Relaxed structures: amorphous SiO2/HfO2 with an oxide layer of 75% B and 25% Na

Each slab has the added oxide between SiO2 below and HfO2 above. Learned potentials melted, quenched and relaxed it. DFT then relaxed only its middle, for up to 12 steps.

A slab (B6Hf24Na2O106Si24), relaxed in r2SCAN:
162
Lattice="10.5 0 0 0 10.5 0 0 0 29" pbc="T T F"
O 5.676 0.878 5.387
O 5.989 3.707 5.519
O 4.788 8.552 5.603
O 7.83 5.786 5.794
O 5.156 6.067 6.149
O -0.001 6.681 6.242
Si 5.198 10.013 6.206
Si 5.959 2.256 6.269
Si 6.423 5.077 6.295
O 2.629 6.923 6.281
Si 4.192 7.309 6.509
Si 8.938 6.659 6.649
O 8.448 8.192 6.642
O 2.158 2.069 6.663
O 1.403 4.589 6.658
O 8.978 0.225 6.877
O 7.445 2.252 6.892
O 3.774 10.405 6.875
Si 1.363 6.176 6.981
O 10.113 2.678 7.185
O 6.44 9.789 7.227
Si 1.163 3.161 7.345
O 4.737 2.256 7.369
Si 8.029 9.513 7.435
Si 3.377 1.341 7.459
Si 8.837 1.728 7.489
O 6.666 4.734 7.889
O 4.245 7.67 8.106
O 8.926 6.031 8.16
O 1.363 6.406 8.609
O 6.693 7.176 8.73
Si 7.486 5.762 8.843
O 1.645 3.34 8.9
O 2.813 1.052 8.956
O 8.263 9.516 9.045
O 8.643 1.626 9.097
Si 5.213 7.354 9.347
Na 10.276 9.489 9.632
Si 2.528 2.376 9.862
O 4.867 5.891 10.086
O 3.78 3.344 10.204
Si 1.202 6.28 10.205
O 7.711 5.114 10.274
O 10.4 5.404 10.501
O 5.074 8.503 10.467
Si 8.734 1.822 10.687
Si 3.919 4.836 10.873
O 2.469 5.576 10.914
O 0.961 7.782 10.881
Si 9.043 4.865 11.147
O 1.866 1.75 11.178
O 9.899 0.844 11.312
O 7.3 1.532 11.346
O 9.198 3.275 11.277
O 7.289 8.015 11.766
Si 5.783 8.65 11.915
Si 0.795 1.008 12.144
O 4.422 4.395 12.37
Si 0.734 8.354 12.42
O 1.17 9.932 12.446
O 5.766 10.208 12.369
O 8.758 5.766 12.461
Si 6.457 1.137 12.645
Si 8.334 7.299 12.749
O 9.656 8.239 12.804
O 5.336 2.25 13.006
O 5.021 7.813 13.049
B 4.33 3.191 13.056
O 0.79 2.006 13.417
O 1.57 7.416 13.413
O 1.392 4.716 13.588
O 3.248 2.868 13.843
O 7.399 1.028 13.971
Si 1.663 3.191 14.133
O 7.505 7.22 14.182
Si 1.901 6.103 14.306
O 3.445 6.072 14.68
Hf 5.213 6.905 14.781
B 8.107 0.256 14.882
O 9.43 0.555 15.135
O 6.072 5.09 15.209
O 9.335 6.202 15.21
B 8.147 6.843 15.365
O 7.498 9.785 15.59
Na 5.507 0.913 15.654
O 1.262 3.196 15.698
O 1.099 6.183 15.737
B 10.321 5.957 16.104
O 4.874 8.16 16.209
B 9.955 10.439 16.248
B 5.783 4.427 16.323
O 0.487 9.596 16.263
O 5.281 3.143 16.465
O 7.602 7.21 16.509
O 10.122 5.385 17.355
O 9.254 0.089 17.487
Hf 7.727 8.979 17.502
Hf 1.038 3.748 17.584
O 5.743 5.089 17.59
O 5.968 10.3 17.681
O 2.729 4.935 17.773
O 2.535 7.679 17.784
O 2.822 10.126 17.818
Hf 4.408 8.731 18.043
O 2.522 2.442 18.123
Hf 1.001 8.905 18.119
Hf 4.222 3.609 18.162
O 9.494 8.016 18.229
O 10.42 2.485 18.53
O 6.429 7.947 18.64
O 7.695 2.123 19.202
Hf 2.824 0.869 19.314
Hf 9.361 1.088 19.303
Hf 6.067 6.142 19.312
Hf 2.567 6.286 19.299
Hf 9.771 6.258 19.277
Hf 6.23 0.837 19.362
O 4.614 2.066 19.362
O 4.3 7.29 19.511
O 0.892 10.363 19.639
O 0.845 4.888 19.679
O 7.939 5.426 19.7
O 0.922 7.459 19.679
O 7.879 10.048 19.74
O 4.416 4.804 19.814
O 4.405 10.069 19.831
O 2.639 0.808 21.434
O 6.139 0.812 21.435
O 9.631 0.813 21.435
O 2.64 6.058 21.433
O 6.137 6.061 21.433
O 9.631 6.062 21.434
O 2.643 3.532 21.625
O 6.144 3.535 21.631
O 9.643 3.537 21.631
O 2.644 8.783 21.627
O 6.144 8.785 21.631
O 9.642 8.787 21.631
Hf 0.893 4.649 21.918
Hf 4.393 4.65 21.918
Hf 7.892 4.652 21.921
Hf 0.894 9.899 21.918
Hf 4.394 9.899 21.919
Hf 7.892 9.902 21.922
Hf 2.643 2.063 23.018
Hf 6.143 2.064 23.021
Hf 9.642 2.066 23.02
Hf 2.644 7.312 23.016
Hf 6.144 7.312 23.02
Hf 9.642 7.315 23.019
O 0.89 0.77 23.388
O 4.394 0.769 23.39
O 7.888 0.773 23.395
O 0.896 3.211 23.444
O 4.391 3.211 23.445
O 7.894 3.214 23.446
O 0.89 6.02 23.386
O 4.393 6.019 23.389
O 7.888 6.022 23.393
O 0.896 8.46 23.444
O 4.393 8.461 23.445
O 7.895 8.464 23.447

A slab (B6Hf24Na2O106Si24), relaxed in r2SCAN:
162
Lattice="10.5 0 0 0 10.5 0 0 0 28" pbc="T T F"
O 8.543 4.627 5.039
O 1.223 1.496 5.07
O 0.797 4.043 5.063
O 10.306 6.548 5.061
O 5.775 4.204 5.3
O 3.434 2.932 5.354
O 0.224 9.252 5.399
Si 10.056 5 5.543
Si 1.808 2.898 5.679
Si 1.114 0.074 5.851
Si 7.151 4.893 5.863
O 6.842 6.506 5.895
O 2.092 7.518 5.891
Si 0.482 7.724 5.943
O 2.669 10.062 5.905
O 4.549 8.046 6.201
Si 4.738 3.371 6.257
Si 3.081 8.616 6.539
Si 5.918 7.465 6.832
O 5.706 2.26 7.027
O 0.391 0.531 7.22
O 10.038 4.964 7.175
O 1.788 3.089 7.317
O 7.397 4.171 7.31
O 6.677 8.809 7.314
O 8.363 1.619 7.405
O 4.088 4.281 7.454
O 0.072 7.45 7.519
Si 7.131 2.637 7.794
Si 9.507 0.617 8.027
O 5.611 6.534 8.124
O 2.691 8.867 8.104
O 8.942 9.605 8.132
Si 2.647 4.184 8.189
O 1.87 5.605 8.179
Si 0.286 5.98 8.199
Si 7.537 9.067 8.66
O 6.85 2.47 9.331
O 7.668 7.632 9.38
O 9.538 1.143 9.537
Si 6.54 6.477 9.497
O 10.119 6.088 9.634
O 3.05 3.685 9.713
Si 2.874 9.161 9.677
O 7.512 5.204 9.803
O 6.808 9.97 9.824
O 4.229 10.053 9.802
O 9.692 3.698 10.209
O 1.632 10.034 10.254
Si 9.036 5.169 10.389
O 3.074 7.76 10.49
O 5.525 6.765 10.718
Si 9.518 2.192 10.754
Si 5.51 10.225 10.761
Si 6.55 2.537 10.884
O 5.508 3.765 11.123
Si 3.832 3.816 11.165
O 5.634 1.26 11.329
Si 4.066 6.857 11.422
O 0.354 1.646 11.487
Si 0.998 0.152 11.632
O 8.044 2.314 11.55
O 3.471 5.35 11.652
O 8.961 5.695 11.892
O 10.31 9.629 12.082
O 3.446 2.678 12.23
O 5.116 9.614 12.208
O 2.121 0.117 12.78
O 4.128 7.472 12.905
O 8.383 8.878 13.146
B 9.656 9.356 13.228
Hf 4.021 1.017 13.295
O 10.288 4.008 13.339
Si 9.443 5.414 13.396
B 4.741 8.693 13.405
O 10.302 1.704 13.956
Na 2.262 6.241 13.95
O 10.386 6.562 13.982
O 3.812 9.509 14.149
O 5.939 8.412 14.16
B 10.416 3.024 14.258
O 8.11 5.243 14.295
O 5.589 1.15 14.514
Si 7.433 8.801 14.482
O 10.223 9.588 14.517
O 2.783 1.432 14.852
Hf 1.958 9.966 14.997
O 7.944 2.461 15.143
O 7.573 10.391 15.053
O 5.068 4.217 15.25
Hf 7.002 4.102 15.384
B 6.406 0.689 15.492
Hf 9.343 1.061 15.542
O 1.635 7.979 15.498
O 0.1 3.25 15.627
O 8.157 7.897 15.588
B 4 4.944 15.708
O 2.787 4.32 15.848
Hf 10.119 7.54 15.789
O 4.095 6.285 15.928
O 0.736 0.637 16.497
Hf 2.213 2.526 16.453
O 3.037 9.734 16.659
O 6.315 0.754 16.829
O 10.293 5.792 16.837
Hf 3.163 7.646 17.033
O 7.584 4.487 17.253
O 9.059 1.864 17.474
Hf 9.715 3.928 17.493
O 3.538 1.803 17.605
O 10.23 8.284 17.684
O 0.868 2.849 18.138
O 4.471 8.45 18.177
O 2.08 6.618 18.347
Hf 3.98 10.479 18.338
B 6.686 4.191 18.424
Hf 0.418 0.888 18.626
Hf 7.376 1.066 18.654
O 6.706 2.867 18.696
Hf 0.212 6.724 18.728
O 5.998 5.12 19.039
O 9.567 5.005 19.146
Na 6.201 7.38 19.068
O 2.094 10.376 19.146
O 9.189 0.043 19.169
O 5.837 10.435 19.212
O 0.501 1.174 20.817
O 4.008 1.171 20.812
O 7.513 1.171 20.812
O 0.511 6.426 20.826
O 4.017 6.425 20.817
O 7.512 6.424 20.821
O 0.508 3.9 21.015
O 4.011 3.897 21.002
O 7.511 3.896 21.011
O 0.506 9.146 21.018
O 4.007 9.145 21.011
O 7.511 9.143 21.013
Hf 2.262 5.016 21.301
Hf 5.761 5.014 21.299
Hf 9.259 5.016 21.307
Hf 2.257 10.263 21.3
Hf 5.76 10.259 21.294
Hf 9.257 10.263 21.301
Hf 0.507 2.428 22.401
Hf 4.009 2.428 22.393
Hf 7.508 2.423 22.398
Hf 0.508 7.679 22.411
Hf 4.01 7.676 22.404
Hf 7.509 7.676 22.407
O 2.257 1.135 22.768
O 5.76 1.131 22.763
O 9.255 1.133 22.774
O 2.262 3.576 22.823
O 5.756 3.573 22.824
O 9.257 3.575 22.831
O 2.267 6.384 22.776
O 5.76 6.381 22.777
O 9.258 6.383 22.783
O 2.258 8.827 22.831
O 5.759 8.825 22.827
O 9.257 8.827 22.835

A slab (B6Hf24Na2O106Si24), relaxed in r2SCAN:
162
Lattice="10.5 0 0 0 10.5 0 0 0 29" pbc="T T F"
O 5.078 5.465 5.54
O 4.267 8.167 5.486
O 4.216 2.88 5.615
O 3.462 0.288 5.729
O 9.48 2.924 5.927
O 1.594 2.156 6.009
O 6.843 3.628 5.979
O 1.657 8.867 6.125
Si 5.261 3.991 6.24
Si 5.203 6.975 6.165
Si 3.259 9.254 6.237
Si 3.172 1.799 6.286
O 6.788 7.422 6.268
O 10.28 0.239 6.362
O 8.656 5.58 6.449
O 9.494 8.159 6.498
Si 0.085 1.847 6.558
Si 8.335 3.964 6.553
Si 0.212 9.227 6.849
Si 8.275 7.118 6.93
O 4.516 6.729 7.605
O 3.715 9.208 7.807
O 3.427 1.845 7.897
O 4.916 3.97 7.852
O 8.313 3.641 8.134
O 0.013 2.103 8.159
O 8.092 7.309 8.55
O 0.502 9.185 8.467
Si 3.869 7.798 8.605
Si 4.4 2.756 8.825
Si 9.313 2.744 9.027
O 2.362 7.375 9.033
O 5.733 1.923 9.22
O 9.891 5.528 9.42
O 8.276 1.632 9.646
Si 1.153 8.347 9.663
Si 9.012 6.861 9.8
O 4.808 8.075 9.906
O 3.604 3.226 10.131
Si 6.927 2.189 10.345
O 10.134 3.188 10.313
O 10.265 7.746 10.338
Si 0.07 4.673 10.603
O 7.255 3.813 10.651
O 1.641 4.834 10.748
O 1.819 9.308 10.758
O 7.902 6.415 10.909
Si 2.639 3.664 11.339
Si 5.019 7.998 11.518
Si 7.795 4.967 11.62
O 6.664 1.573 11.801
O 1.639 2.534 11.892
O 4.898 6.419 11.896
O 9.522 4.871 11.963
O 6.43 8.614 12.023
O 3.799 8.708 12.31
Si 2.336 9.376 12.3
O 3.554 4.256 12.511
O 2.626 0.38 12.8
O 7.052 4.953 12.999
O 0.754 5.972 12.993
Si 1.46 1.465 13.107
Si 4.088 5.665 13.075
O 8.905 8.988 13.067
O 0.065 0.616 13.198
O 1.125 8.784 13.234
B 10.141 5.272 13.271
Si 6.885 1.575 13.44
Si 7.293 8.97 13.39
O 2.919 6.561 13.669
Si 10.261 9.59 13.782
O 6.884 10.485 13.851
O 8.11 2.437 14.001
B 1.596 6.475 13.994
O 5.504 2.19 14.079
B 6.443 5.053 14.209
O 5.123 5.39 14.308
O 9.598 4.876 14.361
O 1.712 2.279 14.451
O 6.87 7.947 14.563
O 1.139 6.727 15.203
O 7.092 4.987 15.397
O 10.078 9.508 15.375
B 5.359 2.169 15.46
B 1.147 2.116 15.707
Hf 8.766 3.549 15.651
O 4.055 2.235 15.9
O 10.365 2.438 15.882
Na 5.556 9.847 15.911
O 6.426 2.03 16.264
Hf 6.469 6.841 16.274
B 3.293 1.384 16.636
O 4.812 7.778 16.638
O 1.928 1.549 16.692
O 9.841 4.866 17.02
Hf 0.992 6.008 17.018
O 7.515 10.148 17.009
O 7.943 7.668 17.244
O 3.865 0.356 17.337
O 2.345 4.533 17.252
Hf 9.346 9.312 17.257
O 8.084 3.354 17.602
O 9.548 0.766 17.835
Hf 7.52 1.397 17.938
O 2.412 7.337 17.902
O 10.403 7.597 17.852
O 6.012 6.212 18.279
Hf 4.332 7.399 18.574
Hf 9.494 4.191 18.914
O 0.749 9.779 18.966
O 5.966 1.429 19.108
O 0.653 2.839 19.087
Hf 2.324 4.063 19.13
O 0.761 5.473 19.202
Hf 7.404 7.584 19.238
O 5.711 8.783 19.173
Hf 4.367 0.377 19.251
Hf 1.242 7.939 19.34
Na 5.898 4.081 19.418
Hf 0.007 1.014 19.511
O 8.641 9.095 19.626
O 3.352 2.163 19.656
O 3.565 5.653 19.698
O 8.443 5.74 19.707
O 3.229 9.044 19.716
O 8.752 2.196 19.753
O 1.906 0.468 21.349
O 1.905 7.467 21.349
O 7.156 7.463 21.349
O 7.155 0.465 21.35
O 1.906 3.966 21.351
O 7.153 3.967 21.351
O 9.686 0.464 21.549
O 4.433 3.969 21.55
O 4.434 7.467 21.548
O 9.684 7.464 21.547
O 4.433 0.467 21.55
O 9.683 3.961 21.55
Hf 3.323 2.218 21.834
Hf 8.572 2.212 21.835
Hf 3.322 5.718 21.835
Hf 8.573 5.713 21.834
Hf 3.323 9.216 21.834
Hf 8.574 9.215 21.834
Hf 0.662 0.462 22.937
Hf 5.908 0.465 22.937
Hf 0.659 3.961 22.937
Hf 5.908 3.967 22.938
Hf 0.658 7.463 22.936
Hf 5.911 7.465 22.936
O 1.957 2.214 23.307
O 7.204 2.214 23.306
O 1.957 5.716 23.308
O 7.207 5.718 23.309
O 1.957 9.214 23.307
O 7.206 9.218 23.306
O 4.763 2.219 23.363
O 10.016 2.212 23.362
O 4.766 5.719 23.361
O 10.016 5.713 23.359
O 4.765 9.215 23.361
O 10.016 9.213 23.361

A slab (B6Hf24Na2O106Si24), relaxed in r2SCAN:
162
Lattice="10.5 0 0 0 10.5 0 0 0 29" pbc="T T F"
O 6.141 0.869 5.48
O 4.824 8.987 5.601
O 6.362 3.542 5.706
O 5.346 5.989 5.658
O 8.602 1.873 5.766
O 3.577 0.885 6.1
Si 7.016 2.098 6.106
Si 4.957 0.007 6.208
O 0.947 1.643 6.24
O 10.083 3.88 6.229
O 1.465 5.712 6.334
O 9.335 6.486 6.29
Si 5.143 7.518 6.268
Si 9.977 2.309 6.575
Si 5.979 4.816 6.636
O 6.708 7.78 6.748
Si 10.425 5.354 6.786
Si 2.174 0.802 6.92
O 1.809 9.721 6.892
O 3.753 7.246 7.131
Si 7.979 6.825 7.166
O 7.331 5.355 7.355
Si 2.366 6.455 7.485
O 6.782 2.084 7.719
O 5.356 10.391 7.805
O 5.014 4.557 7.917
O 1.222 7.476 8.03
O 9.706 1.882 8.122
Si 1.21 9.049 8.24
O 10.347 5.186 8.401
O 2.41 1.189 8.517
O 8.545 7.534 8.486
O 10.334 9.829 8.515
Si 6.513 0.741 8.576
O 2.702 5.34 8.612
O 7.905 10.429 8.595
Si 9.359 0.531 8.956
Si 4.13 4.897 9.233
O 2.177 9.387 9.551
Si 2.482 0.445 9.941
Si 10.036 5.051 9.947
O 6.129 1.383 9.982
O 4.149 3.442 9.988
Si 8.225 7.279 10.097
O 4.666 6.095 10.173
O 8.613 5.723 10.315
O 9.322 0.782 10.548
O 0.788 5.86 10.57
O 6.712 7.547 10.582
O 3.825 0.873 10.682
Si 4.86 2.132 10.661
O 9.979 3.629 10.735
O 1.363 1.011 10.945
O 9.198 8.1 11.139
Si 5.43 6.878 11.377
Si 10.467 0.776 11.678
Si 1.383 5.839 12.045
O 5.404 2.571 12.1
O 4.596 8.067 12.115
O 2.883 5.428 12.322
Si 9.961 3.546 12.371
O 5.945 5.863 12.511
Si 10.059 8.313 12.491
O 0.015 9.878 12.483
O 0.944 7.348 12.559
O 10.28 1.994 12.741
O 0.63 4.595 12.889
O 8.558 4.014 12.995
O 4.665 10.492 13.297
Si 4.235 8.938 13.459
B 5.931 5.196 13.707
Hf 5.008 1.836 13.834
O 2.686 8.889 13.919
O 3.188 2.464 14.046
O 9.641 7.969 14.007
Hf 2.845 4.487 14.159
O 4.856 4.545 14.232
B 8.311 4.617 14.22
Na 1.928 0.627 14.443
O 7.093 5.173 14.445
O 5.145 8.395 14.731
Hf 1.177 7.822 14.823
O 6.703 1.839 14.929
O 2.268 6.254 14.903
O 9.257 4.637 15.18
O 1.509 3.879 15.621
Na 8.098 8.187 15.736
O 0.868 9.62 15.765
B 7.46 1.851 16.038
O 8.571 0.996 16.174
Si 4.946 8.982 16.237
O 4.189 10.453 16.352
B 1.181 2.893 16.454
O 1.74 1.645 16.579
O 0.35 7.157 16.78
Hf 9.89 5.258 16.948
O 6.387 9.408 16.898
B 0.489 9.675 17.042
O 7.011 2.491 17.177
O 8.217 6.429 17.203
O 4.219 7.894 17.192
B 8.737 0.325 17.375
O 0.197 3.205 17.391
O 9.699 9.86 17.501
O 4.341 2.075 17.788
Hf 5.848 0.649 17.916
Hf 2.788 0.668 17.94
O 1.437 9.467 18.072
O 7.901 0.564 18.436
O 8.86 4.445 18.648
O 0.712 5.45 18.617
Hf 0.734 7.418 18.836
O 4.398 10.084 18.945
Hf 7.684 6.093 19.02
Hf 7.91 2.73 19.138
O 2.847 4.244 19.172
O 6.317 4.446 19.159
Hf 4.328 8.095 19.169
Hf 4.59 3.441 19.268
Hf 0.968 3.515 19.296
O 2.274 1.75 19.539
O 6.01 7.145 19.616
O 2.585 7.262 19.638
O 6.042 1.827 19.69
O 9.709 2.16 19.729
O 9.432 7.076 19.666
O 0.808 3.138 21.331
O 4.302 3.14 21.33
O 7.81 3.137 21.328
O 0.807 8.387 21.326
O 4.302 8.39 21.326
O 7.809 8.388 21.324
O 0.811 0.611 21.521
O 4.31 0.615 21.52
O 7.811 0.613 21.522
O 0.812 5.86 21.522
O 4.309 5.863 21.521
O 7.812 5.861 21.516
Hf 2.559 1.732 21.814
Hf 6.061 1.73 21.812
Hf 9.562 1.729 21.814
Hf 2.56 6.981 21.813
Hf 6.062 6.979 21.808
Hf 9.562 6.979 21.809
Hf 0.811 4.394 22.915
Hf 4.31 4.397 22.913
Hf 7.812 4.396 22.909
Hf 0.81 9.643 22.911
Hf 4.309 9.646 22.911
Hf 7.811 9.642 22.909
O 2.561 0.296 23.34
O 6.06 0.294 23.339
O 9.561 0.292 23.341
O 2.559 3.104 23.286
O 6.059 3.105 23.28
O 9.561 3.102 23.284
O 2.563 5.547 23.343
O 6.063 5.545 23.336
O 9.559 5.545 23.338
O 2.558 8.354 23.282
O 6.06 8.353 23.276
O 9.559 8.351 23.279

A slab (B6Hf24Na2O106Si24), relaxed in r2SCAN:
162
Lattice="10.5 0 0 0 10.5 0 0 0 29" pbc="T T F"
O 1.266 4.502 5.45
O 9.204 5.132 5.627
O 0.423 7.21 5.559
O 2.024 1.841 5.776
O 6.231 4.824 5.815
O 1.295 9.807 5.844
O 7.524 7.031 5.884
Si 0.225 5.643 6.015
O 9.134 9.117 5.998
O 6.347 9.361 5.965
O 3.734 3.728 6.159
Si 7.704 5.474 6.222
Si 2.143 3.384 6.279
Si 0.193 8.676 6.284
Si 7.675 8.526 6.445
O 3.873 10.435 6.367
Si 2.305 0.413 6.509
Si 4.957 4.532 6.844
Si 5.14 9.681 7.04
O 4.251 5.845 7.482
O 0.579 5.734 7.609
O 1.551 3.405 7.821
O 7.866 5.01 7.77
O 4.654 8.32 7.78
O 0.396 8.59 7.875
O 2.048 0.667 8.093
O 5.615 3.677 8.061
O 7.579 8.41 8.071
O 5.914 10.472 8.242
O 7.849 2.363 8.51
Si 7.139 3.821 8.59
Si 4.088 7.032 8.57
Si 1.022 4.642 8.733
O 2.556 7.418 8.92
Si 7.001 9.549 9.065
Si 1.189 8.236 9.223
O 8.284 10.461 9.454
Si 2.019 0.597 9.694
O 10.222 4.681 9.723
O 2.228 4.919 9.803
Si 7.955 1.484 9.871
O 4.858 6.579 9.939
O 1.585 9.571 10.044
O 7.207 4.189 10.137
O 0.154 7.369 10.084
O 3.461 1.033 10.331
O 6.271 8.895 10.347
O 1 1.593 10.486
Si 10.145 5.997 10.732
O 6.599 1.369 10.779
O 9.019 2.109 10.881
O 8.596 6.198 11.123
Si 2.144 4.943 11.447
Si 7.595 4.974 11.479
Si 4.907 6.249 11.536
Si 5.603 9.017 11.816
Si 3.72 0.731 11.921
O 0.752 5.67 11.893
O 4.126 9.671 11.883
Si 1.283 2.067 12.032
O 2.112 3.448 12.013
O 6.12 5.3 12.04
O 3.47 5.684 11.995
Si 6.467 1.068 12.384
Si 8.926 2.54 12.436
O 5.301 7.558 12.414
O 8.459 4.082 12.516
O 2.311 0.986 12.692
O 4.931 1.546 12.654
O 6.566 9.973 12.694
O 10.438 2.242 12.93
O 7.717 1.728 13.167
O 8.103 7.409 13.599
B 9.111 7.795 14.2
Na 6.249 6.676 14.717
O 10.123 8.177 14.895
O 5.185 4.431 15.046
O 2.827 4.176 15.098
B 3.938 4.918 15.425
O 8.088 3.308 15.895
O 5.957 1.211 15.966
O 10.364 2.654 16.02
O 0.144 5.554 16.023
O 3.869 6.071 16.165
Hf 6.164 3.23 16.282
Hf 1.341 3.967 16.343
B 9.092 2.657 16.533
O 7.054 9.687 16.489
O 8.005 7.504 16.568
B 6.109 0.152 16.775
Hf 10.338 7.268 16.752
B 8.056 8.863 16.834
Na 0.386 0.868 17.329
O 9.22 9.271 17.499
O 6.328 4.816 17.643
O 8.848 1.976 17.716
O 2.123 2.594 17.741
O 1.555 7.735 17.74
O 5.03 2.73 17.86
O 1.951 5.076 17.918
O 5.286 10.425 17.899
O 2.243 10.408 17.97
Hf 3.34 6.58 18.085
O 5.313 7.423 18.11
Hf 3.615 1.374 18.438
Hf 7.137 6.499 18.352
O 9.359 6.54 18.507
Hf 5.49 3.958 19.516
B 10.325 6.661 19.51
O 7.201 8.307 19.482
Hf 5.235 9.022 19.462
Hf 1.821 9.249 19.459
Hf 1.895 3.849 19.557
O 3.445 8.05 19.578
Hf 8.939 9.337 19.598
Hf 8.85 2.162 19.716
O 0.191 2.919 19.714
O 3.787 5.354 19.723
O 7.127 2.967 19.84
O 0.079 0.091 19.927
O 3.617 2.734 19.931
O 0.083 7.974 19.9
O 3.759 0.017 20.027
O 7.709 0.369 19.965
O 0.456 5.603 20.027
O 6.889 5.581 20.038
O 1.972 4.177 21.654
O 5.476 4.168 21.657
O 8.972 4.172 21.654
O 1.967 9.423 21.654
O 5.474 9.419 21.659
O 8.964 9.422 21.657
O 1.971 6.699 21.84
O 5.47 6.693 21.848
O 8.968 6.697 21.844
O 1.973 1.447 21.856
O 5.473 1.444 21.863
O 8.971 1.447 21.858
Hf 0.22 0.333 22.143
Hf 3.72 0.333 22.15
Hf 0.219 5.582 22.132
Hf 3.718 5.58 22.138
Hf 7.22 5.578 22.138
Hf 7.221 0.33 22.151
Hf 1.973 2.919 23.24
Hf 5.474 2.915 23.244
Hf 8.974 2.918 23.242
Hf 1.969 8.163 23.233
Hf 5.471 8.16 23.238
Hf 8.969 8.161 23.236
O 0.222 4.207 23.605
O 3.72 4.206 23.61
O 7.224 4.205 23.612
O 7.218 9.449 23.617
O 0.215 9.452 23.608
O 3.715 9.451 23.612
O 0.224 1.767 23.671
O 3.722 1.767 23.676
O 7.224 1.765 23.679
O 0.22 7.011 23.66
O 3.717 7.011 23.664
O 7.219 7.009 23.664

A slab (B6Hf24Na2O106Si24), relaxed in r2SCAN:
162
Lattice="10.5 0 0 0 10.5 0 0 0 29" pbc="T T F"
O 4.432 2.27 5.436
O 1.666 3.479 5.553
O 6.175 0.134 5.721
O 9.395 3.806 5.78
O 7.003 2.709 5.854
O 8.606 9.774 6.105
Si 5.783 1.675 6.163
Si 3.135 2.977 6.169
O 7.207 5.324 6.396
O 6.801 7.912 6.378
O 0.163 8.031 6.428
Si 0.353 3.848 6.505
Si 7.929 3.869 6.507
Si 7.053 9.508 6.548
O 0.58 0.2 6.662
O 3.737 4.37 6.734
Si 10.016 9.482 6.845
O 2.503 6.864 6.881
O 0.433 5.36 7.121
O 2.725 1.775 7.175
Si 6.63 6.561 7.283
Si 0.928 6.899 7.334
Si 3.577 5.791 7.48
O 5.041 6.431 7.572
Si 1.262 1.297 7.664
O 0.365 2.667 7.651
O 5.627 1.62 7.798
O 8.175 3.65 8.093
O 6.676 9.743 8.121
O 9.646 9.429 8.413
O 7.392 6.573 8.728
Si 6.426 0.661 8.855
O 2.892 5.455 8.912
O 0.65 7.372 8.889
O 1.536 0.612 9.093
O 7.923 1.244 9.118
Si 8.326 2.771 9.466
Si 10.263 8.546 9.624
O 9.842 3.024 10
O 5.722 0.369 10.225
Si 8.003 6.715 10.193
Si 2.518 4.967 10.426
O 8.919 5.428 10.408
O 8.973 7.983 10.416
Si 1.731 0.078 10.582
O 0.633 9.387 10.711
O 3.244 10.007 10.661
O 7.421 3.092 10.817
O 2.939 3.453 10.8
O 0.935 5.02 10.806
Si 9.99 4.35 10.934
Si 4.584 0.161 11.302
O 6.778 6.788 11.256
O 3.27 5.974 11.431
O 1.634 1.306 11.647
O 4.265 1.605 11.922
Si 2.845 2.361 12.02
Si 7.813 3.424 12.383
O 9.398 3.892 12.39
O 5.117 9.639 12.431
Si 6.582 6.216 12.748
O 6.837 4.634 12.838
Si 3.424 6.553 12.914
O 3.053 8.119 12.88
O 5.067 6.458 13.323
O 7.592 2.251 13.46
O 2.681 3.01 13.472
Si 3.951 9.262 13.561
O 7.584 6.989 13.753
O 3.112 0.037 14.043
Na 6.962 9.199 14.075
O 2.83 5.892 14.21
O 5.835 1.301 14.732
B 6.974 2.038 14.709
O 4.842 8.981 14.884
B 7.8 6.345 15.023
Si 2.671 3.307 15.082
O 9.057 5.956 15.274
O 1.183 3.862 15.422
O 3.968 4.119 15.614
Hf 4.514 5.991 15.602
Hf 4.331 0.357 15.67
O 6.663 6.152 15.782
O 7.592 2.446 15.857
O 2.918 1.929 15.991
Na 10.024 2.254 16.101
Hf 0.233 5.443 16.28
O 3.413 7.333 16.449
O 7.1 8.597 16.459
B 7.159 9.838 16.935
O 0.32 7.335 17.14
O 6.014 0.12 17.173
O 8.273 0.067 17.218
O 9.761 4.367 17.541
O 3.665 0.047 17.551
O 1.876 5.475 17.656
O 5.137 5.679 17.702
Hf 7.144 2.002 17.811
B 9.753 7.58 17.945
O 5.163 2.59 17.974
O 8.619 6.731 17.998
Hf 6.562 7.274 18.012
Hf 3.175 1.933 18.174
O 1.173 2.487 18.294
Hf 2.711 7.377 18.262
O 9.3 1.798 18.42
O 4.674 8.182 18.654
O 9.727 8.656 18.734
B 10.377 2.532 18.833
O 7.23 3.68 18.925
O 7.029 8.941 19.121
Hf 5.14 10.04 19.14
Hf 5.258 4.428 19.206
O 1.908 8.998 19.235
Hf 8.76 10.222 19.237
Hf 8.8 5.026 19.255
O 3.382 3.565 19.418
Hf 1.575 4.546 19.374
O 6.908 0.883 19.633
O 6.859 6.021 19.716
O 0.259 0.243 19.839
O 3.588 0.824 19.831
O 0.048 5.996 19.805
O 3.225 6.108 19.769
O 10.275 3.436 19.856
B 1.319 9.874 20.022
O 1.704 4.83 21.408
O 5.204 4.833 21.406
O 8.713 4.831 21.408
O 1.706 10.08 21.407
O 5.207 10.084 21.407
O 8.713 10.08 21.408
O 1.705 2.108 21.603
O 5.202 2.111 21.6
O 8.703 2.108 21.605
O 1.702 7.358 21.607
O 5.201 7.36 21.604
O 8.699 7.357 21.606
Hf 3.453 0.997 21.891
Hf 6.951 0.998 21.892
Hf 10.454 0.995 21.891
Hf 3.451 6.247 21.892
Hf 6.95 6.247 21.894
Hf 10.451 6.245 21.894
Hf 1.705 3.582 22.992
Hf 5.202 3.582 22.991
Hf 8.706 3.582 22.992
Hf 1.703 8.832 22.993
Hf 5.202 8.833 22.992
Hf 8.703 8.831 22.993
O 3.455 2.436 23.417
O 6.951 2.437 23.416
O 10.454 2.436 23.415
O 3.452 4.878 23.365
O 6.954 4.876 23.363
O 10.455 4.876 23.367
O 3.453 7.687 23.418
O 6.948 7.686 23.42
O 10.45 7.685 23.417
O 3.452 10.127 23.363
O 6.954 10.127 23.362
O 10.454 10.125 23.365
